Relaxed surfaces of BiScO4 (P2/c)

Miller indices refer to the conventional cell with roughly a = 4.9 Å, b = 5.8 Å, c = 5.3 Å, beta = 91.2°. A slab's termination, or an adsorbate's site, needn't be the most stable one. Unless it was free, the lattice is the bulk crystal's, which may come from another functional.

A (11-1) slab (16 Bi, 64 O and 16 Sc atoms), relaxed in r2SCAN+D3(BJ):
96
Lattice="7.1372 0 0 0.5873 13.6567 0 0 0 27.7763" pbc="T T F"
O 0.693 2.488 7.924
O 4.336 9.535 7.917
O 3.345 8.66 8.159
O 6.803 1.693 8.262
O 1.681 12.849 8.488
O 5.257 6.54 8.558
Bi 1.617 10.565 8.724
Bi 4.947 3.415 8.863
O 1.215 6.197 8.926
O 4.987 12.841 8.871
Sc 6.943 13.367 9.148
O 3.217 4.65 9.157
Sc 3.294 6.716 9.15
Bi 2.706 0.495 9.253
O 6.946 11.319 9.413
Sc 1.295 4.064 9.581
Sc 5.019 10.826 9.605
Bi 6.759 7.295 9.667
O 6.43 4.297 9.998
O 3.058 10.955 10.119
O 4.423 1.943 10.276
O 1.426 2.156 10.326
O 1.004 8.719 10.27
O 5.281 8.825 10.285
O 6.603 0.056 11.108
O 3.398 6.902 11.134
O 2.97 13.539 11.298
O 1.365 4.659 11.549
O 6.283 6.687 11.575
O 5.16 11.389 11.615
Bi 0.989 1.347 12.148
O 4.428 4.188 12.112
Sc 6.46 4.649 12.059
Sc 3.139 11.6 12.078
Bi 4.813 8.232 12.237
O 1.134 11.02 12.156
Sc 4.5 2.068 12.387
O 6.522 2.602 12.502
Sc 1.212 8.959 12.51
O 3.221 9.467 12.537
Bi 2.92 5.457 12.611
Bi 6.734 12.272 12.582
O 2.565 2.21 13.137
O 4.726 0.109 13.22
O 6.391 9.083 13.184
O 1.511 6.982 13.255
O 4.325 6.733 13.633
O 1.084 13.529 13.571
O 6.682 4.97 14.113
O 3.373 11.83 14.175
O 2.359 4.721 14.491
O 6.281 11.594 14.526
O 4.616 2.62 14.562
O 1.305 9.493 14.609
Bi 0.95 6.245 15.135
O 0.649 2.236 15.209
Sc 2.657 2.743 15.236
O 4.485 9.101 15.245
Bi 4.861 13.087 15.164
Sc 6.507 9.635 15.359
Bi 6.194 3.471 15.51
O 2.735 0.683 15.59
O 6.579 7.515 15.634
Bi 2.881 10.356 15.598
Sc 0.731 0.103 15.668
Sc 4.547 7.054 15.687
O 5.847 0.313 16.131
O 4.724 5.016 16.171
O 2.505 7.043 16.197
O 1.487 11.82 16.448
O 0.471 4.801 16.612
O 4.404 11.647 16.638
O 2.444 9.547 17.42
O 5.726 2.877 17.461
O 2.866 2.984 17.476
O 6.584 9.76 17.47
O 0.812 0.748 17.628
O 4.577 7.406 17.748
Sc 5.988 0.877 18.141
Bi 4.248 4.408 18.079
Sc 2.575 7.639 18.165
O 4.061 0.384 18.333
Bi 1.164 11.208 18.493
Sc 0.576 4.987 18.596
O 0.653 7.052 18.589
Sc 4.651 11.992 18.598
O 2.655 5.506 18.82
Bi 6.06 8.288 18.883
O 6.607 12.518 18.875
Bi 2.252 1.138 19.022
O 5.75 5.163 19.188
O 2.776 12.51 19.258
O 4.204 10.01 19.484
O 0.525 3.043 19.587
O 6.671 2.168 19.829
O 3.177 9.215 19.823

A (110) slab (6 Bi, 24 O and 6 Sc atoms), relaxed in r2SCAN+D3(BJ):
36
Lattice="5.3053 0 0 0.1094 7.5723 0 0 0 24.8655" pbc="T T F"
O 0.275 0.261 7.454
O 2.354 3.941 7.546
O 3.009 1.106 8.098
Sc 3.897 3.062 8.14
O 4.944 4.924 8.068
Bi 4.123 6.772 8.233
O 2.299 6.35 9.112
O 0.391 2.576 9.182
Sc 1.407 4.41 9.165
Bi 1.293 0.774 9.301
O 3.105 3.479 9.975
O 5.002 7.261 10.034
O 2.207 0.854 11.136
O 0.422 4.656 11.155
Bi 3.997 3.646 11.813
Sc 4.027 7.473 11.894
O 4.847 1.789 11.964
O 3.075 5.61 11.971
O 2.23 3.211 12.894
O 0.458 7.032 12.901
Sc 1.278 1.348 12.971
Bi 1.308 5.175 13.052
O 2.989 0.395 13.73
O 4.884 4.165 13.71
O 0.303 1.56 14.831
O 2.2 5.342 14.89
Bi 3.903 0.475 15.564
Sc 3.899 4.411 15.701
O 4.914 6.245 15.684
O 3.007 2.471 15.754
Bi 1.183 2.049 16.632
Sc 1.408 5.759 16.725
O 2.187 0.142 16.767
O 0.362 3.897 16.797
O 2.952 4.88 17.32
O 4.921 0.988 17.411

A (101) slab (6 Bi, 24 O and 6 Sc atoms), relaxed in r2SCAN+D3(BJ):
36
Lattice="5.7791 0 0 0 7.298 0 0 0 27.7548" pbc="T T F"
O 5.267 2.935 8.981
Bi 4.711 0.959 9.197
O 2.388 4.076 9.395
O 2.537 5.487 9.586
O 5.479 6.123 9.606
Sc 4.459 4.413 9.865
O 0.699 1.038 10.558
O 3.453 1.239 10.874
Sc 1.901 2.705 11.086
Bi 1.103 6.319 11.143
O 0.451 4.223 11.442
O 3.492 4.033 11.641
O 5.186 6.454 12.542
O 2.317 6.504 12.816
Sc 3.794 0.713 12.862
O 2.169 2.056 13.021
Bi 4.805 4.438 13.113
O 5.082 2.303 13.377
O 0.697 4.421 14.378
Bi 0.974 2.286 14.641
O 3.61 4.668 14.734
O 3.462 0.22 14.939
Sc 1.985 6.011 14.893
O 0.593 0.269 15.213
O 2.287 2.69 16.114
O 5.328 2.501 16.313
Bi 4.676 0.405 16.612
Sc 3.878 4.019 16.669
O 2.326 5.484 16.88
O 5.08 5.686 17.197
Sc 1.32 2.31 17.89
O 0.3 0.601 18.149
O 3.242 1.237 18.169
O 3.391 2.648 18.359
Bi 1.069 5.765 18.558
O 0.512 3.788 18.774

A (100) slab (6 Bi, 24 O and 6 Sc atoms), relaxed in r2SCAN+D3(BJ):
36
Lattice="5.3053 0 0 0 5.7791 0 0 0 29.5792" pbc="T T F"
Bi 4.213 4.655 7.4
O 2.244 4.115 8.16
O 4.342 0.575 8.411
O 2.318 2.693 8.531
O 4.921 3.499 8.892
Sc 3.949 1.918 9.786
Sc 1.273 3.812 10.017
O 0.381 2.214 10.949
O 2.892 0.532 11.12
O 2.999 3.406 11.075
O 0.293 5.17 11.228
Bi 1.224 1 12.347
Bi 3.855 4.755 12.332
O 4.748 0.621 13.437
O 2.118 5.172 13.473
O 2.088 2.288 13.679
O 4.754 3.49 13.67
Sc 3.82 1.943 14.781
Sc 1.157 3.836 14.798
O 0.223 2.29 15.909
O 2.889 3.491 15.9
O 2.86 0.607 16.106
O 0.229 5.158 16.142
Bi 1.122 1.024 17.247
Bi 3.753 4.779 17.232
O 4.684 0.609 18.351
O 1.978 2.373 18.504
O 2.085 5.247 18.459
O 4.597 3.565 18.63
Sc 3.704 1.967 19.562
Sc 1.028 3.861 19.793
O 0.056 2.281 20.688
O 2.659 3.087 21.049
O 0.635 5.205 21.168
O 2.733 1.664 21.419
Bi 0.764 1.124 22.179

A (010) slab (4 Bi, 16 O and 4 Sc atoms), relaxed in r2SCAN+D3(BJ):
24
Lattice="4.8943 0 0 -0.1186 5.304 0 0 0 25.2757" pbc="T T F"
O 3.596 2.863 7.46
O 1.12 5.093 7.46
Sc 2.418 1.326 8.058
Bi -0.089 3.978 8.645
O 3.721 0.347 9.191
O 1.114 2.305 9.191
O 3.718 3.026 10.344
O 0.998 4.93 10.344
Bi -0.03 1.326 10.804
Sc 2.358 3.978 11.649
O 3.551 0.41 12.067
O 1.284 2.242 12.067
O 3.491 3.062 13.208
O 1.225 4.894 13.208
Sc 2.418 1.326 13.627
Bi -0.089 3.978 14.471
O 3.777 0.374 14.932
O 1.058 2.278 14.932
O 3.662 2.999 16.084
O 1.055 4.957 16.084
Bi -0.03 1.326 16.631
Sc 2.358 3.978 17.218
O 3.656 0.211 17.816
O 1.179 2.441 17.816

A (101) slab (10 Bi, 40 O and 10 Sc atoms), relaxed in r2SCAN+D3(BJ) with the first 24 atoms held:
60
Lattice="5.7791 0 0 0 7.298 0 0 0 34.8689" pbc="T T F"
O 0.604 4.426 14.431
O 3.481 4.585 14.564
Bi 1.019 2.378 14.767
Sc 1.931 6.027 14.767
O 3.481 0.17 14.969
O 0.604 0.329 15.102
O 5.175 2.458 16.209
O 2.298 2.617 16.343
Bi 4.76 0.41 16.545
Sc 3.848 4.059 16.545
O 2.298 5.5 16.748
O 5.175 5.659 16.881
O 0.604 0.49 17.988
O 3.481 0.649 18.121
Sc 1.931 2.091 18.324
Bi 1.019 5.74 18.324
O 3.481 3.532 18.526
O 0.604 3.691 18.659
O 5.175 5.82 19.766
O 2.298 5.979 19.9
Sc 3.848 0.122 20.102
Bi 4.76 3.771 20.102
O 2.298 1.564 20.305
O 5.175 1.723 20.438
O 5.174 2.926 8.912
Bi 4.642 0.958 9.215
O 2.31 4.039 9.37
O 2.452 5.454 9.531
O 5.413 6.12 9.598
Sc 4.38 4.409 9.789
O 0.67 1.037 10.544
O 3.435 1.243 10.931
Bi 1.061 6.311 11.11
Sc 1.888 2.678 11.157
O 0.44 4.203 11.419
O 3.459 4.026 11.574
O 5.177 6.408 12.551
O 2.295 6.533 12.764
Sc 3.826 0.712 12.914
Bi 4.786 4.365 13.045
O 2.22 2.113 13.133
O 5.165 2.286 13.343
O 0.614 3.863 21.526
O 3.559 4.037 21.736
Bi 0.993 1.785 21.824
Sc 1.953 5.437 21.955
O 3.484 6.914 22.105
O 0.602 7.039 22.318
O 2.32 2.123 23.295
O 5.339 1.946 23.45
Sc 3.891 3.472 23.711
Bi 4.718 7.136 23.758
O 2.344 4.906 23.937
O 5.109 5.112 24.325
Sc 1.399 1.741 25.079
O 0.366 0.029 25.271
O 3.327 0.696 25.338
O 3.469 2.11 25.499
Bi 1.137 5.191 25.654
O 0.605 3.223 25.957
